Relaxed structures from a DFT study of Si substituting for Al at the (112)[1-10] symmetric tilt grain boundary in θ-CuAl2

They can include metastable forms and reference structures, such as a clean host or a free molecule. Learned potentials proposed many of the starting structures, and made any amorphous part.

A periodic cell (Al91Cu46Si), relaxed in r2SCAN with the first 26 atoms held:
138
Lattice="8.4873 4.8752 0 0 9.7504 0 0 0 24.1337" pbc="T T T"
Cu 2.206 10.492 0.028
Al 5.259 6.214 0.235
Cu 5.397 8.657 0.212
Al 5.373 11.349 0.301
Al 1.018 3.475 0.866
Al 1.043 8.431 1.056
Cu 7.33 7.245 1.544
Cu 3.241 7.186 1.645
Cu 7.439 12.091 1.563
Cu 3.236 2.311 1.651
Al 3.938 4.649 1.85
Al 6.684 4.675 1.794
Al 3.839 9.618 1.832
Al 6.823 9.653 1.849
Cu 1.075 7.252 22.241
Cu 5.279 7.357 22.188
Al 4.603 9.841 22.171
Cu 5.276 12.266 22.185
Cu 1.073 2.346 22.286
Al 7.438 8.477 22.813
Al 7.352 13.242 23.09
Al 3.236 3.047 23.456
Al 3.141 7.976 23.458
Al 8.261 5.855 23.911
Al 8.46 10.733 23.936
Cu 2.489 5.522 24.067
Al 1.086 1.11 2.407
Al 1.128 5.878 2.396
Al 5.322 7.286 3.09
Al 5.343 12.119 3.076
Cu 7.451 6.032 3.74
Al 2.419 3.527 3.826
Cu 3.228 5.992 3.817
Al 2.44 8.396 3.822
Al 8.249 8.419 3.785
Cu 3.217 10.888 3.832
Cu 7.486 10.917 3.799
Al 8.251 13.316 3.766
Al 5.343 4.723 4.457
Al 5.349 9.605 4.466
Al 1.091 1.209 5.219
Al 1.112 6.071 5.22
Cu 7.464 4.824 5.835
Al 3.982 2.362 5.908
Cu 3.219 4.79 5.915
Al 3.999 7.231 5.89
Al 6.713 7.262 5.863
Cu 3.23 9.673 5.894
Cu 7.466 9.697 5.871
Al 6.685 12.142 5.859
Al 1.094 3.546 6.537
Al 1.099 8.419 6.49
Al 5.338 4.88 7.282
Al 5.354 9.765 7.312
Al 8.26 6.093 7.921
Al 8.285 11.006 7.914
Cu 7.467 13.367 7.927
Cu 3.202 3.589 8.019
Al 2.453 6.054 7.999
Cu 3.236 8.458 7.969
Cu 7.484 8.493 7.959
Al 2.443 10.917 7.969
Al 5.363 7.22 8.615
Al 5.333 12.116 8.636
Al 1.102 8.61 9.238
Al 1.074 3.703 9.346
Al 6.618 4.937 9.8
Al 6.786 9.89 9.846
Al 4.011 9.687 9.975
Al 3.829 4.77 10.111
Cu 3.21 7.277 10.124
Cu 3.12 2.297 10.161
Cu 7.445 7.314 10.179
Cu 7.424 12.315 10.248
Al 1.049 6.147 10.758
Si 1.081 1.586 11.232
Al 5.352 6.639 11.406
Al 5.225 11.619 11.389
Al 0.306 8.935 11.779
Al 8.45 8.812 11.886
Cu 5.949 9.136 11.973
Cu 6.358 4.156 12.116
Cu 3.085 5.984 12.274
Al 3.255 8.436 12.303
Al 3.121 3.315 12.39
Al 7.474 11.233 12.865
Al 7.406 6.227 13.224
Cu 1.043 2.565 13.616
Cu 1.16 7.456 13.575
Cu 5.252 7.491 13.72
Cu 5.253 12.363 13.716
Al 1.631 5.029 13.898
Al 4.666 5.055 13.892
Al 1.853 9.984 13.903
Al 4.568 10.021 13.914
Al 7.353 8.833 14.462
Al 7.417 13.524 14.48
Al 3.165 7.364 15.147
Al 3.142 2.538 15.15
Al 0.234 1.327 15.838
Cu 1.042 8.609 15.815
Cu 0.998 3.733 15.851
Cu 5.262 3.768 15.901
Al 0.236 6.234 15.855
Al 6.044 6.256 15.905
Cu 5.261 8.663 15.888
Al 6.061 11.133 15.902
Al 3.132 5.05 16.527
Al 3.142 9.928 16.537
Al 7.377 8.554 17.289
Al 7.39 13.426 17.291
Al 1.785 2.489 17.933
Cu 1.017 4.932 17.934
Al 1.782 7.367 17.931
Cu 1.013 9.804 17.915
Cu 5.256 4.96 17.971
Al 4.492 7.404 17.97
Cu 5.262 9.844 17.98
Al 4.485 12.275 17.973
Al 7.384 6.21 18.593
Al 7.388 11.082 18.6
Al 3.136 4.861 19.369
Al 3.131 9.741 19.361
Cu 1.007 1.244 20.014
Al 0.204 3.622 19.989
Cu 1.008 6.124 20.016
Al 0.218 8.509 19.998
Al 6.039 3.691 20.054
Cu 5.261 6.16 20.053
Al 6.03 8.575 20.067
Cu 5.26 11.023 20.072
Al 3.128 2.511 20.693
Al 3.133 7.4 20.683
Al 7.386 5.941 21.377
Al 7.396 10.928 21.401
Al 1.727 4.75 21.911
Al 1.756 9.659 21.923
Al 4.543 4.929 22.078

A periodic cell (Al91Cu46Si), relaxed in r2SCAN with the first 26 atoms held:
138
Lattice="8.4873 4.8752 0 0 9.7504 0 0 0 24.1337" pbc="T T T"
Cu 2.206 10.492 0.028
Al 5.259 6.214 0.235
Cu 5.397 8.657 0.212
Al 5.373 11.349 0.301
Al 1.018 3.475 0.866
Al 1.043 8.431 1.056
Cu 7.33 7.245 1.544
Cu 3.241 7.186 1.645
Cu 7.439 12.091 1.563
Cu 3.236 2.311 1.651
Al 3.938 4.649 1.85
Al 6.684 4.675 1.794
Al 3.839 9.618 1.832
Al 6.823 9.653 1.849
Cu 1.075 7.252 22.241
Cu 5.279 7.357 22.188
Al 4.603 9.841 22.171
Cu 5.276 12.266 22.185
Cu 1.073 2.346 22.286
Al 7.438 8.477 22.813
Al 7.352 13.242 23.09
Al 3.236 3.047 23.456
Al 3.141 7.976 23.458
Al 8.261 5.855 23.911
Al 8.46 10.733 23.936
Cu 2.489 5.522 24.067
Al 1.084 1.109 2.409
Al 1.13 5.881 2.396
Al 5.322 7.296 3.087
Al 5.345 12.127 3.075
Cu 7.448 6.04 3.745
Al 2.42 3.536 3.828
Cu 3.231 6.003 3.818
Al 2.438 8.407 3.828
Al 8.25 8.427 3.788
Cu 3.219 10.896 3.835
Cu 7.489 10.929 3.799
Al 8.255 13.328 3.771
Al 5.349 4.73 4.461
Al 5.35 9.612 4.467
Al 1.092 1.229 5.22
Al 1.114 6.097 5.224
Al 3.995 2.382 5.903
Cu 3.228 4.814 5.913
Cu 7.471 4.848 5.851
Al 3.991 7.254 5.9
Al 6.711 7.281 5.867
Cu 3.227 9.696 5.905
Cu 7.47 9.715 5.871
Al 6.704 12.162 5.869
Al 1.097 3.568 6.539
Al 1.104 8.441 6.523
Al 5.355 4.902 7.298
Al 5.35 9.791 7.305
Al 8.263 6.136 7.942
Al 8.294 11.023 7.922
Cu 7.481 13.396 7.944
Cu 3.223 3.624 8.001
Al 2.461 6.077 8.006
Cu 3.229 8.491 7.991
Cu 7.474 8.518 7.963
Al 2.439 10.962 7.986
Al 5.352 7.235 8.605
Al 5.357 12.136 8.619
Al 1.085 3.739 9.337
Al 1.103 8.699 9.308
Al 6.765 9.916 9.836
Al 6.721 4.978 9.856
Al 3.952 9.737 9.997
Cu 3.211 2.386 10.121
Al 3.883 4.811 10.099
Cu 3.248 7.282 10.129
Cu 7.374 7.387 10.208
Cu 7.424 12.299 10.223
Al 1.075 6.183 10.813
Al 1.135 1.405 11.008
Si 5.351 6.619 11.358
Al 5.258 11.603 11.397
Al 0.215 8.811 11.84
Al 0.019 3.927 11.866
Cu 5.966 9.088 11.953
Cu 6.273 4.154 12.111
Cu 3.162 6.015 12.302
Al 3.179 8.467 12.277
Al 3.112 3.297 12.369
Al 7.453 11.151 12.977
Al 7.44 6.233 13.051
Cu 1.041 2.564 13.627
Cu 1.139 7.416 13.602
Cu 5.217 7.415 13.64
Cu 5.245 12.332 13.722
Al 1.639 5.008 13.88
Al 1.798 9.988 13.868
Al 4.552 9.983 13.895
Al 4.604 4.994 13.961
Al 7.337 8.728 14.445
Al 7.386 13.562 14.477
Al 3.158 7.341 15.131
Al 3.134 2.513 15.15
Al 0.223 1.319 15.835
Cu 0.991 3.72 15.849
Al 0.235 6.215 15.845
Cu 1.029 8.603 15.803
Cu 5.266 3.727 15.922
Al 6.045 6.229 15.884
Cu 5.246 8.621 15.858
Al 6.06 11.09 15.886
Al 3.13 5.034 16.534
Al 3.137 9.897 16.52
Al 7.364 8.536 17.276
Al 7.393 13.409 17.293
Al 1.776 2.476 17.929
Cu 1.012 4.918 17.926
Al 1.774 7.357 17.926
Cu 1.013 9.793 17.908
Cu 5.255 4.942 17.976
Al 4.486 7.381 17.958
Cu 5.256 9.819 17.968
Al 4.478 12.251 17.975
Al 7.384 6.196 18.589
Al 7.384 11.063 18.594
Al 3.135 4.854 19.37
Al 3.129 9.728 19.351
Cu 1.006 1.235 20.012
Al 0.205 3.614 19.99
Cu 1.005 6.114 20.01
Al 0.22 8.5 19.994
Al 6.04 3.682 20.054
Cu 5.259 6.152 20.053
Al 6.028 8.564 20.061
Cu 5.259 11.011 20.067
Al 3.127 2.502 20.689
Al 3.131 7.392 20.684
Al 7.385 5.943 21.375
Al 7.396 10.929 21.398
Al 1.727 4.748 21.909
Al 1.756 9.656 21.921
Al 4.545 4.928 22.079

A periodic cell (Al91Cu46Si), relaxed in r2SCAN with the first 26 atoms held:
138
Lattice="8.4873 4.8752 0 0 9.7504 0 0 0 24.1337" pbc="T T T"
Cu 2.206 10.492 0.028
Al 5.259 6.214 0.235
Cu 5.397 8.657 0.212
Al 5.373 11.349 0.301
Al 1.018 3.475 0.866
Al 1.043 8.431 1.056
Cu 7.33 7.245 1.544
Cu 3.241 7.186 1.645
Cu 7.439 12.091 1.563
Cu 3.236 2.311 1.651
Al 3.938 4.649 1.85
Al 6.684 4.675 1.794
Al 3.839 9.618 1.832
Al 6.823 9.653 1.849
Cu 1.075 7.252 22.241
Cu 5.279 7.357 22.188
Al 4.603 9.841 22.171
Cu 5.276 12.266 22.185
Cu 1.073 2.346 22.286
Al 7.438 8.477 22.813
Al 7.352 13.242 23.09
Al 3.236 3.047 23.456
Al 3.141 7.976 23.458
Al 8.261 5.855 23.911
Al 8.46 10.733 23.936
Cu 2.489 5.522 24.067
Al 1.084 1.108 2.408
Al 1.127 5.881 2.395
Al 5.322 7.288 3.089
Al 5.344 12.12 3.077
Cu 7.45 6.031 3.744
Al 2.42 3.527 3.823
Cu 3.228 5.997 3.816
Al 2.437 8.399 3.825
Al 8.247 8.419 3.785
Cu 3.217 10.887 3.833
Cu 7.487 10.92 3.8
Al 8.253 13.319 3.769
Al 5.349 4.725 4.461
Al 5.348 9.604 4.466
Al 1.091 1.208 5.219
Al 1.111 6.079 5.223
Cu 7.469 4.827 5.847
Al 3.997 2.362 5.897
Cu 3.225 4.793 5.904
Al 3.992 7.237 5.896
Al 6.707 7.261 5.864
Cu 3.226 9.679 5.901
Cu 7.466 9.698 5.868
Al 6.703 12.146 5.869
Al 1.093 3.549 6.526
Al 1.099 8.423 6.516
Al 5.353 4.881 7.289
Al 5.347 9.759 7.305
Al 8.258 6.105 7.937
Cu 7.472 8.488 7.949
Al 8.277 10.992 7.925
Cu 3.22 3.593 7.99
Al 2.453 6.048 7.985
Cu 3.223 8.46 7.98
Al 2.441 10.93 7.98
Cu 7.478 13.372 7.951
Al 5.347 7.21 8.619
Al 5.358 12.106 8.626
Al 1.084 3.651 9.319
Al 1.102 8.678 9.296
Al 6.753 9.855 9.842
Al 6.72 4.936 9.862
Al 3.949 9.68 10.003
Cu 3.216 2.336 10.112
Al 3.878 4.767 10.07
Cu 3.204 7.256 10.12
Cu 7.392 7.342 10.184
Cu 7.427 12.254 10.239
Al 1.051 6.095 10.679
Al 1.133 1.366 11.016
Al 5.334 6.601 11.412
Al 5.253 11.562 11.396
Al 0.305 8.726 11.844
Al 0.007 3.873 11.856
Cu 5.975 9.065 11.995
Cu 6.373 4.083 12.123
Cu 3.071 5.909 12.225
Al 3.245 8.377 12.317
Al 3.105 3.246 12.361
Al 7.51 11.162 12.908
Al 7.441 6.186 13.123
Cu 1.034 2.534 13.625
Cu 1.253 7.386 13.668
Cu 5.186 7.43 13.747
Cu 5.266 12.316 13.716
Al 1.6 4.964 13.85
Al 4.679 4.996 13.839
Al 1.823 9.98 13.839
Al 4.561 10 13.892
Al 7.335 8.746 14.452
Al 7.43 13.507 14.489
Al 3.143 2.537 15.144
Si 3.181 7.374 15.298
Al 0.265 1.307 15.829
Cu 1.005 3.729 15.849
Al 0.202 6.2 15.848
Cu 1.08 8.583 15.813
Cu 5.257 3.764 15.888
Al 6.087 6.215 15.89
Cu 5.228 8.62 15.886
Al 6.038 11.106 15.891
Al 3.139 5.104 16.491
Al 3.142 9.918 16.528
Al 7.373 8.554 17.282
Al 7.392 13.427 17.287
Al 1.785 2.488 17.932
Cu 1.029 4.939 17.919
Cu 1.017 9.8 17.912
Cu 5.249 4.962 17.96
Al 1.77 7.372 17.961
Al 4.499 7.401 17.994
Cu 5.259 9.835 17.976
Al 4.486 12.272 17.966
Al 7.39 6.207 18.584
Al 7.384 11.077 18.594
Al 3.137 4.864 19.358
Al 3.132 9.733 19.354
Cu 1.01 1.246 20.011
Al 0.208 3.624 19.985
Al 6.037 3.691 20.049
Cu 1 6.117 20.017
Al 0.214 8.509 20.002
Cu 5.268 6.154 20.055
Al 6.035 8.575 20.07
Cu 5.258 11.023 20.068
Al 3.129 2.512 20.689
Al 3.133 7.394 20.688
Al 7.389 5.943 21.375
Al 7.393 10.927 21.401
Al 1.727 4.749 21.91
Al 1.758 9.659 21.921
Al 4.544 4.929 22.078

A periodic cell (Al91Cu46Si), relaxed in r2SCAN with the first 26 atoms held:
138
Lattice="8.4873 4.8752 0 0 9.7504 0 0 0 24.1337" pbc="T T T"
Cu 2.206 10.492 0.028
Al 5.259 6.214 0.235
Cu 5.397 8.657 0.212
Al 5.373 11.349 0.301
Al 1.018 3.475 0.866
Al 1.043 8.431 1.056
Cu 7.33 7.245 1.544
Cu 3.241 7.186 1.645
Cu 7.439 12.091 1.563
Cu 3.236 2.311 1.651
Al 3.938 4.649 1.85
Al 6.684 4.675 1.794
Al 3.839 9.618 1.832
Al 6.823 9.653 1.849
Cu 1.075 7.252 22.241
Cu 5.279 7.357 22.188
Al 4.603 9.841 22.171
Cu 5.276 12.266 22.185
Cu 1.073 2.346 22.286
Al 7.438 8.477 22.813
Al 7.352 13.242 23.09
Al 3.236 3.047 23.456
Al 3.141 7.976 23.458
Al 8.261 5.855 23.911
Al 8.46 10.733 23.936
Cu 2.489 5.522 24.067
Al 1.091 1.11 2.409
Al 1.126 5.883 2.396
Al 5.323 7.291 3.086
Al 5.345 12.132 3.077
Cu 7.46 6.036 3.736
Al 2.425 3.538 3.833
Cu 3.221 6 3.811
Al 2.436 8.409 3.823
Al 8.256 8.429 3.78
Cu 3.225 10.897 3.839
Cu 7.485 10.93 3.802
Al 8.254 13.329 3.774
Al 5.349 4.744 4.476
Al 5.351 9.611 4.472
Al 1.1 1.228 5.224
Al 1.111 6.098 5.23
Al 6.716 7.282 5.826
Al 3.998 2.385 5.908
Cu 3.241 4.824 5.921
Cu 7.465 4.853 5.854
Al 3.994 7.258 5.865
Cu 3.234 9.69 5.91
Cu 7.467 9.712 5.872
Al 6.701 12.166 5.872
Al 1.101 3.576 6.538
Al 1.107 8.448 6.528
Al 5.36 5.005 7.336
Al 5.352 9.775 7.321
Al 8.315 6.116 7.919
Cu 7.443 8.488 7.947
Al 8.257 11.017 7.925
Cu 3.238 3.638 8.012
Al 2.416 6.06 7.994
Cu 3.279 8.453 7.988
Al 2.479 10.946 7.991
Cu 7.474 13.412 7.954
Si 5.37 7.221 8.615
Al 5.361 12.15 8.625
Al 1.08 3.713 9.331
Al 1.129 8.668 9.303
Al 6.788 4.963 9.896
Al 6.764 9.902 9.86
Al 3.954 9.725 10.022
Cu 3.2 2.366 10.124
Al 3.881 4.77 10.133
Cu 3.241 7.255 10.102
Cu 7.392 7.376 10.135
Cu 7.435 12.277 10.224
Al 1.066 6.142 10.775
Al 1.118 1.393 11.007
Al 5.355 6.675 11.364
Al 5.249 11.624 11.393
Al 0.247 8.778 11.836
Al 8.475 8.758 11.86
Cu 5.959 9.145 12.005
Cu 6.307 4.131 12.128
Cu 3.111 5.983 12.287
Al 3.232 8.423 12.292
Al 3.102 3.278 12.378
Al 7.464 11.16 12.926
Al 7.429 6.196 13.14
Cu 1.03 2.539 13.621
Cu 1.16 7.388 13.603
Cu 5.241 7.446 13.701
Cu 5.242 12.324 13.73
Al 1.633 4.981 13.885
Al 4.639 5.013 13.915
Al 1.799 9.96 13.858
Al 4.532 9.988 13.931
Al 7.343 8.755 14.459
Al 7.396 13.512 14.488
Al 3.129 2.508 15.146
Al 3.165 7.334 15.151
Al 0.228 1.303 15.834
Al 0.237 6.204 15.847
Cu 1.035 8.588 15.805
Cu 0.989 3.706 15.854
Cu 5.26 3.736 15.912
Al 6.04 6.227 15.9
Cu 5.251 8.628 15.886
Al 6.062 11.097 15.9
Al 3.131 5.019 16.53
Al 3.134 9.897 16.529
Al 7.367 8.535 17.29
Al 7.389 13.406 17.292
Al 1.778 2.47 17.931
Cu 1.014 4.912 17.929
Al 1.776 7.349 17.927
Cu 1.011 9.785 17.909
Cu 5.254 4.939 17.977
Al 4.487 7.382 17.969
Cu 5.255 9.824 17.979
Al 4.481 12.254 17.976
Al 7.383 6.19 18.589
Al 7.385 11.061 18.598
Al 3.134 4.851 19.371
Al 3.128 9.728 19.357
Cu 1.005 1.233 20.011
Al 0.204 3.611 19.991
Cu 1.005 6.112 20.012
Al 0.219 8.498 19.996
Al 6.04 3.682 20.056
Cu 5.26 6.151 20.054
Al 6.029 8.565 20.065
Cu 5.26 11.012 20.072
Al 3.126 2.501 20.69
Al 3.13 7.391 20.684
Al 7.386 5.94 21.376
Al 7.397 10.926 21.401
Al 1.724 4.747 21.911
Al 1.755 9.656 21.922
Al 4.541 4.927 22.078

A periodic cell (Al91Cu46Si), relaxed in r2SCAN with the first 26 atoms held:
138
Lattice="8.4873 4.8752 0 0 9.7504 0 0 0 24.1337" pbc="T T T"
Cu 2.206 10.492 0.028
Al 5.259 6.214 0.235
Cu 5.397 8.657 0.212
Al 5.373 11.349 0.301
Al 1.018 3.475 0.866
Al 1.043 8.431 1.056
Cu 7.33 7.245 1.544
Cu 3.241 7.186 1.645
Cu 7.439 12.091 1.563
Cu 3.236 2.311 1.651
Al 3.938 4.649 1.85
Al 6.684 4.675 1.794
Al 3.839 9.618 1.832
Al 6.823 9.653 1.849
Cu 1.075 7.252 22.241
Cu 5.279 7.357 22.188
Al 4.603 9.841 22.171
Cu 5.276 12.266 22.185
Cu 1.073 2.346 22.286
Al 7.438 8.477 22.813
Al 7.352 13.242 23.09
Al 3.236 3.047 23.456
Al 3.141 7.976 23.458
Al 8.261 5.855 23.911
Al 8.46 10.733 23.936
Cu 2.489 5.522 24.067
Al 1.082 1.11 2.409
Al 1.133 5.883 2.395
Al 5.322 7.3 3.09
Al 5.345 12.125 3.075
Cu 7.448 6.041 3.747
Al 2.42 3.538 3.824
Cu 3.234 6.006 3.821
Al 2.44 8.409 3.833
Al 8.251 8.43 3.79
Cu 3.21 10.89 3.829
Cu 7.499 10.925 3.791
Al 8.257 13.33 3.767
Al 5.35 4.732 4.467
Al 5.35 9.623 4.48
Al 1.09 1.229 5.225
Al 1.12 6.099 5.229
Al 6.706 12.164 5.836
Al 3.997 2.385 5.868
Cu 3.234 4.808 5.916
Cu 7.469 4.84 5.854
Al 3.996 7.256 5.905
Al 6.71 7.283 5.867
Cu 3.24 9.706 5.915
Cu 7.462 9.725 5.874
Al 1.106 3.576 6.537
Al 1.101 8.449 6.528
Al 5.359 4.905 7.309
Al 5.353 9.879 7.343
Al 8.245 6.13 7.931
Al 8.323 11.001 7.916
Cu 3.281 3.593 8.005
Al 2.488 6.062 8.004
Cu 3.238 8.5 7.993
Cu 7.476 8.534 7.955
Al 2.41 10.943 7.982
Cu 7.439 13.366 7.951
Al 5.359 7.262 8.626
Si 5.375 12.109 8.616
Al 1.115 3.706 9.324
Al 1.085 8.687 9.303
Al 6.739 5.001 9.875
Al 6.797 9.87 9.877
Cu 3.242 2.357 10.098
Al 3.899 4.811 10.114
Cu 3.2 7.275 10.128
Al 3.917 9.688 10.05
Cu 7.436 7.377 10.181
Cu 7.389 12.288 10.195
Al 1.042 6.165 10.747
Al 1.156 1.377 11.011
Al 5.342 6.703 11.394
Al 5.265 11.593 11.366
Al 0.208 8.775 11.835
Al 0.061 3.9 11.866
Cu 6.038 9.132 12.049
Cu 6.261 4.152 12.098
Cu 3.092 5.966 12.274
Al 3.219 8.406 12.322
Al 3.128 3.281 12.359
Al 7.463 11.158 12.949
Al 7.445 6.214 13.097
Cu 1.057 2.54 13.625
Cu 1.146 7.385 13.601
Cu 5.245 7.451 13.723
Cu 5.249 12.322 13.713
Al 1.673 4.98 13.919
Al 4.637 5.021 13.912
Al 1.786 9.956 13.853
Al 4.533 9.987 13.93
Al 7.356 8.746 14.465
Al 7.39 13.534 14.47
Al 3.144 2.505 15.142
Al 3.158 7.339 15.158
Al 0.23 1.305 15.833
Al 0.231 6.201 15.846
Cu 1.026 8.59 15.804
Cu 0.998 3.699 15.861
Cu 5.264 3.739 15.905
Al 6.047 6.228 15.901
Cu 5.253 8.63 15.892
Al 6.058 11.099 15.897
Al 3.136 5.018 16.534
Al 3.133 9.898 16.528
Al 7.371 8.536 17.291
Al 7.388 13.405 17.287
Al 1.785 2.467 17.935
Cu 1.015 4.912 17.93
Al 1.772 7.35 17.926
Cu 1.011 9.784 17.909
Cu 5.255 4.941 17.975
Al 4.485 7.382 17.972
Cu 5.257 9.823 17.981
Al 4.487 12.255 17.971
Al 7.384 6.19 18.589
Al 7.386 11.062 18.597
Al 3.136 4.85 19.373
Al 3.128 9.729 19.356
Cu 1.005 1.232 20.012
Al 0.205 3.611 19.991
Cu 1.006 6.112 20.012
Al 0.217 8.497 19.996
Al 6.039 3.682 20.054
Cu 5.261 6.151 20.054
Al 6.03 8.566 20.067
Cu 5.26 11.013 20.072
Al 3.126 2.501 20.69
Al 3.131 7.39 20.684
Al 7.385 5.939 21.378
Al 7.397 10.927 21.4
Al 1.725 4.747 21.911
Al 1.754 9.656 21.923
Al 4.543 4.927 22.079

A periodic cell (Al91Cu46Si), relaxed in r2SCAN with the first 26 atoms held:
138
Lattice="8.4873 4.8752 0 0 9.7504 0 0 0 24.1337" pbc="T T T"
Cu 2.206 10.492 0.028
Al 5.259 6.214 0.235
Cu 5.397 8.657 0.212
Al 5.373 11.349 0.301
Al 1.018 3.475 0.866
Al 1.043 8.431 1.056
Cu 7.33 7.245 1.544
Cu 3.241 7.186 1.645
Cu 7.439 12.091 1.563
Cu 3.236 2.311 1.651
Al 3.938 4.649 1.85
Al 6.684 4.675 1.794
Al 3.839 9.618 1.832
Al 6.823 9.653 1.849
Cu 1.075 7.252 22.241
Cu 5.279 7.357 22.188
Al 4.603 9.841 22.171
Cu 5.276 12.266 22.185
Cu 1.073 2.346 22.286
Al 7.438 8.477 22.813
Al 7.352 13.242 23.09
Al 3.236 3.047 23.456
Al 3.141 7.976 23.458
Al 8.261 5.855 23.911
Al 8.46 10.733 23.936
Cu 2.489 5.522 24.067
Al 1.083 1.109 2.409
Al 1.128 5.882 2.395
Al 5.321 7.296 3.089
Al 5.341 12.128 3.077
Cu 7.446 6.041 3.745
Al 2.418 3.536 3.826
Cu 3.227 6.005 3.817
Al 2.434 8.408 3.827
Al 8.245 8.428 3.789
Cu 3.215 10.896 3.836
Cu 7.483 10.931 3.797
Al 8.25 13.33 3.773
Al 5.345 4.733 4.462
Al 5.341 9.613 4.469
Al 1.086 1.228 5.221
Al 1.107 6.101 5.223
Al 3.988 2.38 5.904
Cu 3.218 4.812 5.908
Cu 7.466 4.848 5.852
Al 3.984 7.255 5.904
Al 6.698 7.281 5.861
Cu 3.215 9.696 5.909
Cu 7.459 9.722 5.864
Al 6.695 12.167 5.87
Al 1.089 3.571 6.531
Al 1.09 8.443 6.528
Al 5.346 4.907 7.286
Al 5.335 9.787 7.306
Al 8.252 6.134 7.942
Cu 7.463 8.526 7.942
Al 8.269 11.021 7.924
Cu 3.214 3.624 7.997
Al 2.441 6.074 7.993
Cu 3.208 8.488 7.996
Al 2.432 10.956 7.993
Cu 7.468 13.398 7.957
Al 5.329 7.241 8.608
Al 5.348 12.131 8.628
Al 1.071 3.737 9.33
Al 1.083 8.667 9.325
Al 6.747 9.893 9.844
Al 6.697 4.969 9.858
Al 3.933 9.707 10.018
Cu 3.203 2.376 10.116
Al 3.845 4.805 10.101
Cu 3.183 7.271 10.13
Cu 7.374 7.383 10.149
Cu 7.416 12.291 10.247
Al 1.032 6.146 10.809
Al 1.099 1.39 10.92
Al 5.321 6.647 11.39
Al 5.238 11.591 11.394
Al 8.465 8.724 11.875
Al 0.248 8.827 11.885
Cu 5.926 9.116 11.982
Cu 6.299 4.119 12.113
Cu 3.082 5.997 12.314
Al 3.166 8.447 12.311
Al 3.111 3.292 12.36
Al 7.462 11.146 12.922
Al 7.388 6.195 13.14
Cu 1.065 2.436 13.598
Cu 1.154 7.381 13.613
Cu 5.205 7.455 13.707
Cu 5.232 12.313 13.723
Al 1.597 4.944 13.867
Al 4.639 5.008 13.904
Al 4.541 9.983 13.942
Si 1.93 9.965 13.97
Al 7.351 8.729 14.465
Al 7.374 13.493 14.484
Al 3.144 2.52 15.155
Al 3.171 7.294 15.175
Al 0.227 1.29 15.819
Cu 0.995 3.686 15.843
Al 0.249 6.204 15.841
Cu 1.059 8.613 15.767
Cu 5.267 3.735 15.91
Al 6.037 6.223 15.898
Cu 5.256 8.625 15.889
Al 6.071 11.098 15.899
Al 3.136 4.996 16.54
Al 3.152 9.899 16.545
Al 7.378 8.529 17.289
Al 7.402 13.408 17.283
Al 1.789 2.463 17.922
Cu 1.019 4.913 17.921
Al 1.782 7.353 17.919
Cu 1.021 9.783 17.9
Cu 5.263 4.938 17.977
Al 4.489 7.38 17.974
Cu 5.271 9.822 17.981
Al 4.488 12.256 17.978
Al 7.392 6.188 18.586
Al 7.396 11.067 18.592
Al 3.141 4.853 19.372
Al 3.136 9.726 19.363
Cu 1.012 1.234 20.007
Al 0.212 3.613 19.989
Cu 1.012 6.111 20.01
Al 0.225 8.498 19.989
Al 6.046 3.681 20.056
Cu 5.269 6.151 20.054
Al 6.037 8.566 20.07
Cu 5.265 11.012 20.071
Al 3.131 2.501 20.689
Al 3.135 7.387 20.686
Al 7.393 5.938 21.373
Al 7.401 10.925 21.398
Al 1.728 4.748 21.911
Al 1.756 9.656 21.922
Al 4.548 4.927 22.078
